Relaxed point defects in MgScBiSe4 (P2/m)

Each is one defect in a periodic cell, named by the atoms that it adds and removes. Nearby atoms may have rearranged, and its site needn't be the most stable one. Unless it was free, the lattice is the bulk crystal's, which may come from another functional.

One Se vacancy (Bi8Mg8Sc8Se31, charge +2), loosely relaxed in r2SCAN+rVV10:
55
Lattice="4.6814 -7.9698 6.33 4.6814 7.9698 6.33 -4.2033 0 12.6635" pbc="T T T"
Se 3.304 -1.922 4.758
Se 3.306 1.925 4.758
Se -0.795 -1.962 7.788
Se 2.375 0.003 7.8
Se -0.797 1.951 7.787
Se 2.476 -4.174 7.915
Se 2.484 4.184 7.931
Bi 3.635 -6.022 9.532
Bi 3.649 -1.976 9.502
Sc 0.234 0 9.483
Sc 6.984 -0.002 9.521
Bi 3.649 1.974 9.508
Bi 3.648 6.03 9.547
Se 1.267 -2.007 11.109
Se 8.059 -2.009 11.129
Se -1.906 -0.003 11.139
Se 1.266 2.004 11.111
Se 8.061 2.008 11.133
Se 4.873 -3.982 11.161
Se 4.865 -0.003 11.177
Se 4.878 3.983 11.161
Mg 2.639 -0.002 12.622
Mg 2.565 -3.976 12.666
Mg 2.571 3.983 12.675
Se 0.389 -0.006 14.057
Se 0.271 -3.973 14.16
Se -2.898 -1.972 14.185
Se 3.896 -2.013 14.209
Se 7.049 -0.004 14.156
Se -2.901 1.961 14.187
Se 3.897 2.007 14.204
Se 0.266 3.969 14.159
Sc -1.608 -0.007 15.556
Bi 1.512 -5.965 15.83
Sc -1.858 -3.978 15.811
Bi 1.558 -2.016 15.843
Sc 4.906 -0.002 15.829
Bi 1.557 2.013 15.836
Sc -1.861 3.974 15.814
Bi 1.509 5.965 15.826
Sc 4.885 -3.985 15.865
Sc 4.881 3.986 15.858
Se 2.79 -3.992 17.505
Se 5.95 -1.977 17.486
Se 2.785 0 17.497
Se 5.944 1.982 17.481
Se 2.781 3.991 17.497
Mg 0.505 -3.978 18.972
Mg 0.469 0.004 18.979
Mg 0.498 3.97 18.966
Mg 6.962 0.013 19.176
Se 1.771 -2.009 20.51
Se 4.841 0.004 20.549
Se 1.77 2.003 20.512
Mg 5.152 0 25.308

One Se vacancy (Bi8Mg8Sc8Se31, charge +1, atomic moments summing to 0.5 μB), relaxed in r2SCAN+rVV10:
55
Lattice="4.6814 -7.9698 6.33 4.6814 7.9698 6.33 -4.2033 0 12.6635" pbc="T T T"
Se 3.305 -1.938 4.768
Se 3.302 1.933 4.764
Mg 4.676 -3.995 6.335
Mg 4.657 0 6.319
Mg 4.67 3.99 6.332
Se -0.796 -1.966 7.784
Se 2.372 0.002 7.81
Se -0.795 1.965 7.79
Se 2.465 -4.171 7.93
Se 2.466 4.174 7.938
Sc 7.013 -3.993 9.485
Bi 3.634 -2.023 9.492
Sc 0.235 0 9.467
Sc 6.978 -0.001 9.513
Bi 3.636 2.023 9.496
Sc 7.015 3.987 9.484
Bi 3.726 -6.153 9.632
Bi 3.733 6.156 9.641
Se 1.258 -2.002 11.103
Se 8.057 -2.006 11.122
Se -1.903 -0.003 11.139
Se 1.259 2.003 11.106
Se 8.058 2.001 11.127
Se 4.891 -3.986 11.181
Se 4.867 -0.002 11.16
Se 4.895 3.986 11.183
Mg 2.564 -3.978 12.649
Mg 2.627 -0.002 12.612
Mg 2.566 3.983 12.653
Se 0.354 -0.007 14.072
Se 0.267 -3.976 14.158
Se -2.902 -1.977 14.184
Se 3.883 -1.997 14.192
Se 7.079 -0.004 14.182
Se -2.904 1.967 14.183
Se 3.881 1.998 14.188
Se 0.264 3.972 14.157
Sc -1.669 -0.005 15.595
Bi 1.516 -5.973 15.824
Sc 4.917 -3.985 15.816
Bi 1.548 -2.008 15.84
Sc 4.904 -0.001 15.831
Bi 1.546 2.004 15.836
Sc 4.912 3.986 15.812
Bi 1.514 5.975 15.818
Se 2.786 -3.989 17.491
Se 5.956 -1.969 17.473
Se 2.778 0.001 17.5
Se 5.951 1.978 17.467
Se 2.777 3.991 17.483
Mg 6.999 0.007 19.11
Se 1.769 -2.007 20.508
Se 4.858 0.007 20.535
Se 1.768 2.003 20.507
Mg 5.151 -0.003 25.304

One Sc vacancy (Bi8Mg8Sc7Se32, charge -3), relaxed in r2SCAN+rVV10:
55
Lattice="4.6814 -7.9698 6.33 4.6814 7.9698 6.33 -4.2033 0 12.6635" pbc="T T T"
Se 3.445 -2.136 4.876
Se 3.446 2.139 4.876
Se 0.075 0.005 4.971
Mg 4.604 0.003 6.235
Se 2.361 -0.002 7.822
Se 2.36 -4 7.87
Se -0.809 -2.006 7.883
Se -0.807 1.999 7.884
Se 2.356 4.009 7.871
Bi 3.727 -6.039 9.546
Bi 3.632 -2.011 9.463
Sc 0.241 0.001 9.493
Bi 3.631 2.012 9.455
Bi 3.73 6.043 9.546
Se 1.286 -2 11.103
Se 8.043 -1.947 11.117
Se 1.289 2.009 11.104
Se 8.046 1.953 11.114
Se 4.884 -3.964 11.179
Se -1.878 0.002 11.165
Se 4.87 0.004 11.157
Se 4.886 3.966 11.176
Mg 2.58 -3.984 12.659
Mg 2.632 -0.002 12.68
Mg 2.581 3.985 12.658
Mg -4.117 0.004 12.758
Se 0.407 -0.005 14.016
Se 0.277 -4.004 14.135
Se 0.275 4.004 14.138
Se 3.901 -1.999 14.196
Se 7.084 0 14.177
Se 3.902 1.997 14.191
Sc 4.922 -3.973 15.83
Sc -1.861 -3.915 15.828
Bi 1.432 -1.932 15.773
Sc 4.923 0 15.823
Bi 1.433 1.932 15.771
Sc -1.859 3.915 15.824
Sc 4.92 3.973 15.815
Bi 1.529 -5.956 15.854
Bi 1.53 5.956 15.862
Se 2.802 -3.967 17.447
Se 2.808 3.962 17.448
Se 5.94 -1.998 17.455
Se 2.761 0.001 17.465
Se 5.939 2.002 17.451
Mg 0.479 -3.982 18.99
Mg 7.212 0.001 18.964
Mg 0.478 3.987 18.989
Se 1.717 -5.831 20.44
Se 1.716 5.831 20.44
Se 1.795 -1.953 20.531
Se 4.973 -0.003 20.488
Se 1.799 1.948 20.528
Sc 2.82 -0.001 22.154

One interstitial Se atom (Bi8Mg8Sc8Se33, charge -2), loosely relaxed in r2SCAN+rVV10:
57
Lattice="4.6814 -7.9698 6.33 4.6814 7.9698 6.33 -4.2033 0 12.6635" pbc="T T T"
Se 0.117 0.011 0.956
Sc 2.425 -4.06 3.331
Sc 2.417 4.072 3.348
Se 0.374 -0.004 4.735
Se 3.401 -2.055 4.826
Se 3.399 2.054 4.829
Mg -1.881 -0.002 6.238
Mg 4.546 0 6.317
Se 2.446 -4.019 7.775
Se 2.467 0.001 7.844
Se 2.441 4.005 7.778
Se -0.653 -1.997 7.874
Se -0.657 1.985 7.87
Bi 3.823 -6.078 9.268
Bi 3.812 6.074 9.262
Sc 0.34 -4.05 9.498
Bi 3.701 -2.093 9.466
Sc 0.395 -0.005 9.506
Bi 3.71 2.085 9.476
Sc 0.342 4.048 9.507
Se 8.145 -1.935 11.035
Se 8.143 1.945 11.025
Se 1.39 -2.022 11.138
Se 4.965 -0.006 11.103
Se 1.395 2.026 11.139
Se 1.442 -5.922 11.183
Se 4.875 -4.006 11.187
Se -1.577 -0.001 11.153
Se 4.878 4.018 11.182
Se 1.446 5.929 11.182
Mg 7.228 0.015 12.388
Mg 2.649 -3.983 12.716
Mg 2.706 -0.005 12.705
Mg 2.647 3.989 12.71
Se 0.344 -0.006 14.076
Se 0.424 -4.112 14.219
Se -2.55 2.526 14.205
Se 0.428 4.107 14.222
Se 3.868 -1.998 14.264
Se 3.864 1.99 14.262
Se 6.499 -0.002 14.679
Sc -2.074 0.001 15.248
Bi 1.464 -2.04 15.792
Bi 1.46 2.037 15.791
Bi 1.754 -6.059 15.888
Bi 1.758 6.049 15.896
Sc 4.711 0.013 16.369
Se 2.887 -3.938 17.445
Se 2.892 3.921 17.454
Se 2.555 -0.009 17.646
Mg 0.576 -3.959 18.949
Mg 0.572 3.929 18.962
Se 5.178 -0.011 20.43
Se 1.831 -1.961 20.485
Se 1.833 1.944 20.484
Se 2.116 5.445 20.519
Sc 2.951 -0.009 21.858

One interstitial Se atom (Bi8Mg8Sc8Se33, charge -1, atomic moments summing to 0.7 μB), relaxed in r2SCAN+rVV10:
57
Lattice="4.6814 -7.9698 6.33 4.6814 7.9698 6.33 -4.2033 0 12.6635" pbc="T T T"
Se 0.472 0.045 0.956
Se 3.361 -1.989 4.76
Se 0.311 -0.002 4.827
Se 3.361 1.993 4.769
Mg -1.953 -0.002 6.292
Mg 4.592 0 6.294
Se 2.445 -3.997 7.816
Se 2.493 -0.001 7.82
Se 2.439 3.983 7.822
Se -0.679 -2.012 7.863
Se -0.682 2.001 7.862
Bi 3.784 -6.008 9.435
Sc 0.321 -4.025 9.502
Bi 3.711 -2.056 9.482
Sc 0.396 -0.002 9.46
Bi 3.716 2.042 9.483
Sc 0.318 4.013 9.51
Bi 3.772 5.975 9.46
Se 8.14 2.003 11.048
Se 1.385 -2.01 11.135
Se 8.146 -1.995 11.058
Se -1.569 0.006 11.095
Se 5.029 -0.006 11.135
Se 1.391 2.011 11.137
Se 1.426 -5.934 11.166
Se 4.897 -4.002 11.201
Se 4.903 3.996 11.209
Se 1.41 5.927 11.18
Mg 7.423 0.009 12.389
Mg 2.627 -3.978 12.702
Mg 2.69 -0.002 12.685
Mg 2.626 3.969 12.708
Se 0.306 0.001 14.071
Se 0.385 -4.081 14.195
Se 3.896 -1.979 14.25
Se 3.89 1.967 14.247
Se 0.395 4.081 14.212
Se 6.669 -0.012 14.65
Sc -1.976 -0.003 15.488
Bi 1.48 -2.024 15.768
Bi 1.482 2.023 15.781
Bi 1.732 -6.04 15.891
Sc -1.783 -4.049 15.914
Sc -1.784 4.055 15.928
Bi 1.74 6.035 15.901
Sc 4.722 -0.008 16.194
Se 2.863 -3.921 17.447
Se 2.876 3.916 17.465
Se 2.618 -0.007 17.609
Mg 0.5 -3.894 18.928
Mg 0.498 3.892 18.937
Se 2.009 -5.445 20.465
Se 1.829 -1.952 20.469
Se 5.146 -0.01 20.454
Se 1.832 1.944 20.469
Se 1.963 5.467 20.488
Sc 2.919 -0.008 21.873

One interstitial Mg atom (Bi8Mg9Sc8Se32, charge +2), relaxed in r2SCAN+rVV10:
57
Lattice="4.6814 -7.9698 6.33 4.6814 7.9698 6.33 -4.2033 0 12.6635" pbc="T T T"
Sc 2.342 -3.969 3.169
Sc 2.301 -0.017 3.25
Se 3.385 -1.99 4.809
Se 0.186 0.004 4.841
Se 3.382 1.992 4.811
Mg 4.625 -3.97 6.342
Se 2.359 -3.985 7.831
Se -0.799 -1.995 7.849
Se 2.398 0.006 7.817
Se -0.797 1.991 7.847
Se 2.4 3.976 7.817
Sc 0.285 -0.018 9.408
Sc 0.285 4 9.409
Bi 3.536 -5.979 9.529
Sc 0.244 -3.971 9.488
Bi 3.632 -1.993 9.493
Sc 7.024 -0.016 9.499
Bi 3.733 1.991 9.464
Bi 3.633 5.976 9.493
Sc 6.981 -3.968 9.58
Se 1.268 -1.969 11.121
Se 8.065 -1.993 11.139
Se 1.302 1.994 11.104
Se 8.059 1.993 11.123
Se 4.868 -3.991 11.171
Se -1.907 0.017 11.162
Se 4.909 -0.005 11.157
Se 4.909 3.988 11.157
Mg 2.642 -0.019 12.648
Mg 2.643 4.003 12.648
Mg 2.575 -3.97 12.661
Mg 9.307 -0.01 12.672
Mg -0.803 1.994 12.667
Mg 2.576 7.953 12.662
Se 0.272 -3.965 14.145
Se -2.884 -1.973 14.201
Se 3.882 -1.997 14.179
Se 0.289 0.016 14.158
Se 7.04 -0.003 14.161
Se -2.922 1.988 14.215
Se 3.888 1.99 14.195
Se 0.292 3.968 14.162
Bi 1.473 -5.98 15.753
Bi 1.534 -1.993 15.829
Sc 4.925 -0.018 15.818
Bi 1.535 5.978 15.83
Bi 1.589 1.99 15.897
Se 2.776 -4.004 17.493
Se 5.949 -2.013 17.45
Se 2.792 -0.02 17.51
Se 5.944 1.994 17.471
Se 2.791 4.003 17.509
Mg 0.484 -0.015 18.991
Mg 0.484 3.997 18.99
Se 1.795 -2.018 20.531
Se 4.954 -0.024 20.474
Se 1.798 1.988 20.511

One interstitial Sc atom (Bi8Mg8Sc9Se32, charge +3), relaxed in r2SCAN+rVV10:
57
Lattice="4.6814 -7.9698 6.33 4.6814 7.9698 6.33 -4.2033 0 12.6635" pbc="T T T"
Sc 2.337 -3.966 3.215
Sc 2.279 -0.03 3.322
Se 3.388 -1.991 4.857
Se 0.178 0.004 4.89
Se 3.382 1.99 4.852
Mg 4.586 -3.964 6.391
Mg 4.685 -0.015 6.372
Mg 4.682 3.995 6.371
Se 2.345 -3.983 7.88
Se -0.802 -1.998 7.89
Se 2.403 0.006 7.857
Se -0.8 1.986 7.893
Se 2.405 3.972 7.86
Sc 0.301 -0.031 9.425
Sc 0.3 4.005 9.427
Sc 0.244 -3.97 9.532
Bi 3.631 -1.991 9.537
Sc 7.016 -0.023 9.542
Bi 3.767 1.987 9.488
Bi 3.63 5.975 9.536
Bi 3.494 -5.985 9.585
Sc 6.96 -3.959 9.654
Se 1.317 1.989 11.126
Se 4.857 -3.997 11.216
Se 1.266 -1.97 11.166
Se 8.068 -1.993 11.186
Se -1.905 0.01 11.218
Se 4.919 -0.008 11.197
Se 8.061 1.992 11.169
Se 4.916 3.985 11.194
Mg 2.576 -3.974 12.704
Mg 2.684 -0.035 12.687
Mg 9.269 -0.025 12.721
Sc -0.81 1.988 12.706
Mg 2.683 4.008 12.688
Mg 2.576 7.95 12.703
Se 0.274 -3.967 14.186
Se -2.886 -1.968 14.244
Se 3.878 -2.001 14.221
Se 0.281 0.017 14.19
Se 7.025 -0.009 14.204
Se 3.883 1.984 14.232
Se 0.286 3.961 14.191
Se -2.942 1.989 14.285
Bi 1.449 -5.984 15.769
Bi 1.53 -1.996 15.869
Sc 4.928 -0.025 15.861
Bi 1.532 5.975 15.87
Bi 1.615 1.989 15.973
Se 2.78 -4.005 17.546
Se 5.945 -2.024 17.495
Se 5.927 1.988 17.522
Se 2.786 -0.027 17.555
Se 2.785 4.007 17.557
Se 4.955 -0.028 20.513
Se 1.814 1.992 20.549
Se 1.794 -2.027 20.573

One interstitial Bi atom (Bi9Mg8Sc8Se32, charge +5), loosely relaxed in r2SCAN+rVV10:
57
Lattice="4.6814 -7.9698 6.33 4.6814 7.9698 6.33 -4.2033 0 12.6635" pbc="T T T"
Bi -0.399 0.011 2.218
Se 3.387 -2.034 4.845
Se 3.384 2.041 4.848
Se 0.337 -0.014 4.899
Mg -2.083 0.002 6.355
Se 2.303 -0.004 7.674
Se -0.783 -2.033 7.803
Se -0.778 2.035 7.799
Se 2.461 -3.818 7.933
Se 2.454 3.821 7.937
Sc 0.198 0.007 9.429
Bi 3.605 -1.782 9.48
Bi 3.598 1.797 9.47
Sc 0.164 -3.904 9.574
Sc 0.167 3.914 9.589
Bi 3.548 -5.436 9.832
Bi 3.56 5.445 9.838
Se 8.062 -2.052 11.069
Se 1.287 -1.92 11.128
Se -1.86 0.011 11.068
Se 1.285 1.937 11.135
Se 8.063 2.049 11.056
Se 4.876 -3.704 11.287
Se 4.894 3.705 11.281
Se 5.027 -0.005 11.412
Mg 2.566 0.009 12.736
Mg 2.486 -3.835 12.773
Mg 2.504 3.832 12.776
Se 6.589 -0.022 13.484
Se -2.765 -1.991 14.141
Se -2.76 1.978 14.136
Se 0.222 -3.903 14.152
Se 0.353 -0.003 14.214
Se 0.243 3.906 14.165
Se 3.886 -2.045 14.276
Se 3.89 2.03 14.273
Bi 1.553 -5.93 15.721
Bi 1.558 5.925 15.742
Sc -1.803 -4.006 15.801
Sc 4.846 -0.004 15.798
Sc -1.791 4.003 15.804
Bi 1.562 -2.009 15.902
Sc -1.59 -0.002 15.933
Bi 1.569 2.002 15.908
Se 2.79 -4.051 17.535
Se 5.948 -2.026 17.524
Se 2.876 -0.013 17.518
Se 5.952 2.045 17.519
Se 2.809 4.036 17.535
Mg 0.532 -3.981 18.982
Mg 0.532 -0.002 18.981
Mg 0.533 3.981 18.991
Se 4.973 -0.01 20.449
Se 1.773 -1.996 20.52
Se 1.771 1.976 20.512
Sc 2.874 -0.004 22.007
Mg 5.139 0.001 24.597

One interstitial Bi atom (Bi9Mg8Sc8Se32, charge +3), relaxed in r2SCAN+rVV10:
57
Lattice="4.6814 -7.9698 6.33 4.6814 7.9698 6.33 -4.2033 0 12.6635" pbc="T T T"
Se 1.162 1.986 1.696
Sc 2.341 -3.966 3.206
Sc 2.264 -0.034 3.356
Se 3.387 -2.002 4.858
Se 0.159 -0.005 4.913
Se 3.377 1.992 4.852
Mg 4.559 -3.957 6.395
Mg 4.708 -0.041 6.373
Mg 4.702 4.014 6.373
Se 2.423 -0.003 7.829
Se 2.422 3.982 7.831
Se 2.333 -3.995 7.895
Se -0.803 -2.007 7.884
Se -0.796 1.988 7.891
Sc 0.319 -0.04 9.384
Bi 3.795 1.986 9.446
Sc 0.32 4.015 9.389
Sc 0.233 -3.972 9.537
Bi 3.633 -1.994 9.534
Sc 7.028 -0.024 9.535
Bi 3.632 5.974 9.535
Bi 3.468 -5.978 9.625
Sc 6.943 -3.956 9.685
Se 1.418 1.988 11.05
Se 4.839 -3.987 11.243
Se 1.264 -1.956 11.156
Se 8.068 -1.988 11.186
Se -1.934 -0.07 11.178
Se 4.93 0.004 11.178
Se 8.065 1.99 11.165
Se 4.926 3.973 11.179
Mg 2.561 -3.961 12.707
Mg 2.707 -0.036 12.675
Mg 9.241 -0.035 12.724
Bi -0.811 1.987 12.703
Mg 2.701 4.01 12.676
Mg 2.566 7.94 12.707
Se 0.277 -3.97 14.184
Se 3.877 -1.992 14.215
Se 0.309 -0.068 14.233
Se 7.016 0.004 14.222
Se 3.879 1.988 14.235
Se 0.312 4.045 14.229
Se -2.882 -1.964 14.251
Bi 1.448 -5.984 15.759
Bi 1.531 -1.994 15.869
Sc 4.918 -0.022 15.866
Bi 1.53 5.973 15.866
Bi 1.614 1.986 15.976
Se 2.749 -3.924 17.504
Se 5.942 -2.027 17.482
Se 5.887 1.99 17.546
Se 2.783 -0.024 17.558
Se 2.778 4.004 17.557
Se 4.959 -0.025 20.507
Se 1.859 1.988 20.517
Se 1.797 -2.036 20.576

Se in place of one Mg atom (Bi8Mg7Sc8Se33, charge +2), loosely relaxed in r2SCAN+rVV10:
56
Lattice="4.6814 -7.9698 6.33 4.6814 7.9698 6.33 -4.2033 0 12.6635" pbc="T T T"
Se 3.368 -1.985 4.778
Se 0.221 0 4.803
Se 3.366 1.989 4.773
Mg -2.071 0 6.343
Mg 4.619 0.002 6.345
Se 2.403 -3.989 7.815
Se 2.38 0.004 7.814
Se 2.398 3.987 7.822
Se -0.805 -2.004 7.865
Se -0.815 2.01 7.871
Bi 3.69 -5.933 9.505
Sc 0.247 -3.979 9.492
Bi 3.61 -1.974 9.482
Sc 0.253 0.002 9.492
Bi 3.616 1.975 9.488
Sc 0.25 3.985 9.497
Bi 3.704 5.928 9.502
Se 4.87 -4.041 11.143
Se 7.998 -2.058 11.07
Se 1.282 -2.006 11.146
Se -1.832 0.002 11.138
Se 1.278 2.006 11.148
Se 7.983 2.07 11.07
Se 4.902 -0.004 11.16
Se 4.878 4.04 11.153
Mg 2.564 -3.981 12.678
Mg 2.604 0.001 12.661
Mg 2.565 3.979 12.675
Se 9.172 0.021 12.915
Se 7.155 -0.009 13.978
Se -2.821 -2.037 14.146
Se 0.288 -0.004 14.131
Se -2.828 1.996 14.13
Se 0.254 -4.014 14.16
Se 3.941 -1.939 14.228
Se 3.935 1.944 14.225
Se 0.251 4.003 14.166
Bi 1.503 -2.011 15.804
Sc -1.808 -0.007 15.816
Bi 1.504 2.007 15.801
Bi 1.53 -6.009 15.874
Bi 1.541 6.009 15.869
Sc 4.722 -0.001 16.034
Se 6.018 -1.974 17.434
Se 6.011 1.974 17.431
Se 2.787 -3.979 17.477
Se 2.789 3.972 17.476
Se 2.716 -0.002 17.553
Mg 0.474 -3.934 18.949
Mg 0.478 3.939 18.956
Se 1.768 -1.993 20.504
Se 4.984 0.002 20.486
Se 1.767 1.984 20.503
Sc 2.834 -3.955 22.147
Sc 2.822 0.001 22.099
Sc 2.833 3.964 22.138

Se in place of one Mg atom (Bi8Mg7Sc8Se33, charge -2), relaxed in r2SCAN+rVV10:
56
Lattice="4.6814 -7.9698 6.33 4.6814 7.9698 6.33 -4.2033 0 12.6635" pbc="T T T"
Se 3.348 -5.738 4.804
Se 3.407 -1.924 4.814
Se 0.185 0.034 4.801
Se 3.4 1.998 4.79
Se 2.384 -3.93 7.825
Se -0.711 -1.974 7.81
Se 2.477 0.03 7.792
Se -0.801 2.027 7.854
Se 2.402 3.953 7.873
Bi 3.597 -6.063 9.331
Sc 0.348 0.061 9.406
Bi 3.653 6.043 9.428
Sc 0.267 -3.955 9.505
Bi 3.68 -1.982 9.492
Bi 3.706 2.03 9.522
Sc 7.155 -0.093 9.812
Se 4.795 -4.101 11.092
Se 1.319 -1.973 11.117
Se -1.608 0.073 11.082
Se 1.322 2.051 11.131
Se 4.831 0.086 11.22
Se 4.872 4.055 11.157
Se 7.041 -2.412 11.358
Mg 2.576 -7.93 12.669
Mg 2.583 -3.975 12.659
Mg 2.57 0.03 12.672
Mg 2.614 4.022 12.653
Se -2.895 1.961 14.141
Se 0.345 -3.995 14.162
Se 3.884 -1.996 14.189
Se 0.314 0.033 14.158
Se 6.856 -0.006 14.201
Se 3.888 2.041 14.214
Se 0.332 4.061 14.201
Se -2.798 -2.028 14.282
Sc -1.854 3.867 15.648
Sc -1.838 -3.971 15.81
Sc 4.935 -3.956 15.826
Bi 1.526 -1.985 15.837
Sc -1.868 0.001 15.791
Bi 1.529 -5.984 15.923
Sc 4.898 0.015 15.885
Bi 1.535 2.028 15.851
Bi 1.696 6.11 15.901
Se 2.825 -3.94 17.505
Se 5.986 -1.972 17.475
Se 2.764 0.024 17.524
Se 5.972 2.013 17.451
Se 2.815 4.004 17.528
Se 0.053 7.002 17.963
Mg 0.516 -3.987 18.997
Mg 0.539 0.024 19.014
Mg 0.529 4.031 19.054
Se 1.813 -1.968 20.513
Se 4.978 0.015 20.542
Se 1.821 2.002 20.544

Se in place of one Mg atom (Bi8Mg7Sc8Se33, charge -4), loosely relaxed in r2SCAN+rVV10:
56
Lattice="4.6814 -7.9698 6.33 4.6814 7.9698 6.33 -4.2033 0 12.6635" pbc="T T T"
Se 0.13 0.005 0.925
Se 0.214 0.001 4.691
Se 3.367 -2.038 4.838
Se 3.368 2.039 4.838
Mg -2.037 0.002 6.225
Mg 4.623 0 6.351
Se 2.345 -3.967 7.757
Se -0.775 -1.984 7.844
Se 2.416 0.004 7.795
Se -0.774 1.98 7.845
Se 2.343 3.959 7.761
Bi 3.675 -6.155 9.087
Bi 3.668 6.151 9.086
Sc 0.301 -0.004 9.426
Bi 3.654 -2.049 9.487
Bi 3.665 2.046 9.491
Sc 7.035 -3.859 9.726
Sc 7.047 3.865 9.714
Se 4.774 -4.035 11.142
Se 1.29 -2.022 11.104
Se -1.645 0.002 11.106
Se 4.841 -0.003 11.147
Se 1.296 2.027 11.104
Se 4.78 4.044 11.138
Se 8.093 -1.939 11.157
Se 8.09 1.941 11.153
Mg 2.588 0 12.65
Mg 2.571 -4.035 12.658
Mg 2.575 4.035 12.653
Se 0.27 -0.004 14.067
Se 0.361 -4.108 14.191
Se 3.783 -2.027 14.21
Se 6.44 -0.002 14.24
Se 3.78 2.026 14.198
Se 0.365 4.105 14.193
Sc -2.15 0.002 15.289
Sc 4.944 -3.944 15.802
Bi 1.421 -2.026 15.788
Bi 1.421 2.03 15.791
Sc 4.941 3.938 15.788
Bi 1.591 -6.059 15.913
Bi 1.592 6.052 15.913
Sc 4.759 0 16.055
Se 2.808 -3.924 17.439
Se 6.024 -2.007 17.423
Se 6.016 2.009 17.42
Se 2.814 3.918 17.449
Se 2.608 -0.004 17.555
Mg 0.501 -3.965 18.964
Mg 0.492 3.965 18.963
Se 5.034 -0.008 20.487
Se 2.061 -5.411 20.57
Se 1.804 -1.905 20.562
Se 1.808 1.892 20.558
Se 2.048 5.413 20.564
Sc 2.862 -0.001 22.202

Se in place of one Mg atom (Bi8Mg7Sc8Se33, charge +1, atomic moments summing to 0.7 μB), loosely relaxed in r2SCAN+rVV10:
56
Lattice="4.6814 -7.9698 6.33 4.6814 7.9698 6.33 -4.2033 0 12.6635" pbc="T T T"
Se 3.387 -1.988 4.788
Se 0.22 -0.01 4.794
Se 3.349 1.981 4.756
Mg -2.062 -0.018 6.348
Mg 4.631 0.004 6.341
Se 4.502 -7.808 6.709
Se 2.392 -3.991 7.812
Se 2.384 -0.006 7.798
Se 2.378 3.979 7.809
Se -0.804 -2.015 7.858
Se -0.796 2 7.861
Sc 0.242 -3.98 9.484
Bi 3.618 -1.973 9.467
Sc 0.252 -0.009 9.481
Bi 3.615 1.985 9.476
Sc 0.253 3.977 9.498
Bi 3.695 5.925 9.472
Bi 3.652 -5.911 9.557
Se 7.963 2.093 11.003
Se 1.291 -2.009 11.133
Se 8.019 -2.024 11.107
Se -1.792 -0.021 11.122
Se 4.886 0.004 11.142
Se 1.285 2.003 11.142
Se 4.845 4.031 11.146
Se 4.877 -4.013 11.162
Mg 2.586 -3.969 12.689
Mg 2.601 0.003 12.654
Mg 2.555 3.983 12.662
Se 7.069 0.085 13.997
Se 0.283 -0.018 14.136
Se -2.889 1.924 14.081
Se 0.317 -4.014 14.15
Se -2.782 -2.139 14.202
Se 3.948 -1.937 14.222
Se 3.918 1.951 14.221
Se 0.222 3.975 14.175
Bi 1.522 -2.02 15.803
Sc -1.824 -0.074 15.8
Bi 1.495 2.002 15.802
Bi 1.539 -6.02 15.864
Bi 1.547 6.016 15.887
Sc 4.759 -0.002 16.014
Se 6.005 -1.981 17.439
Se 2.789 -3.981 17.483
Se 2.739 -0.002 17.54
Se 6.003 1.984 17.454
Se 2.795 3.959 17.473
Mg 0.448 -3.953 18.928
Mg 0.488 3.969 18.973
Se 1.781 -2.014 20.511
Se 4.987 -0.008 20.485
Se 1.758 1.964 20.478
Sc 2.827 0.036 22.11
Sc 2.833 3.964 22.119
Sc 2.865 -3.89 22.212

Se in place of one Mg atom (Bi8Mg7Sc8Se33, charge -3, atomic moments summing to 0.7 μB), relaxed in r2SCAN+rVV10:
56
Lattice="4.6814 -7.9698 6.33 4.6814 7.9698 6.33 -4.2033 0 12.6635" pbc="T T T"
Se 0.489 0.061 0.972
Se 3.347 -1.992 4.785
Se 0.17 -0.001 4.773
Se 3.349 1.992 4.79
Mg -2.079 0.001 6.286
Mg 4.66 -0.002 6.329
Se 2.344 -3.973 7.783
Se -0.799 -1.998 7.842
Se 2.433 0 7.779
Se -0.798 1.992 7.841
Se 2.342 3.961 7.79
Bi 3.646 -6.111 9.235
Bi 3.634 6.07 9.271
Sc 0.299 -0.004 9.399
Bi 3.654 -2.032 9.481
Bi 3.657 2.016 9.481
Sc 7.053 -0.002 9.55
Sc 7.037 3.875 9.644
Sc 7.038 -3.87 9.656
Se 4.781 -4.05 11.133
Se 1.282 -2.019 11.095
Se -1.639 0.011 11.065
Se 1.287 2.026 11.097
Se 4.785 4.045 11.139
Se 8.07 -1.967 11.171
Se 4.844 -0.004 11.161
Se 8.067 1.973 11.162
Mg 2.555 -4.019 12.649
Mg 2.566 0 12.633
Mg 2.553 4.01 12.655
Se 0.253 0.004 14.062
Se 0.324 -4.085 14.175
Se 3.808 -2.017 14.18
Se 6.618 -0.018 14.218
Se 3.808 2.007 14.176
Se 0.34 4.09 14.198
Sc -2.028 0.002 15.516
Sc 4.914 -3.975 15.792
Bi 1.443 -2.01 15.766
Bi 1.452 2.013 15.781
Sc 4.919 3.965 15.783
Bi 1.567 -6.043 15.919
Sc 4.793 -0.008 15.939
Bi 1.575 6.045 15.934
Se 2.792 -3.91 17.439
Se 6.01 -2.004 17.412
Se 6.024 1.999 17.396
Se 2.662 -0.007 17.521
Se 2.806 3.909 17.459
Mg 0.444 -3.928 18.937
Mg 0.445 3.934 18.946
Se 1.978 -5.42 20.498
Se 5.014 -0.009 20.505
Se 1.801 1.898 20.546
Se 1.931 5.453 20.53
Se 1.801 -1.903 20.551
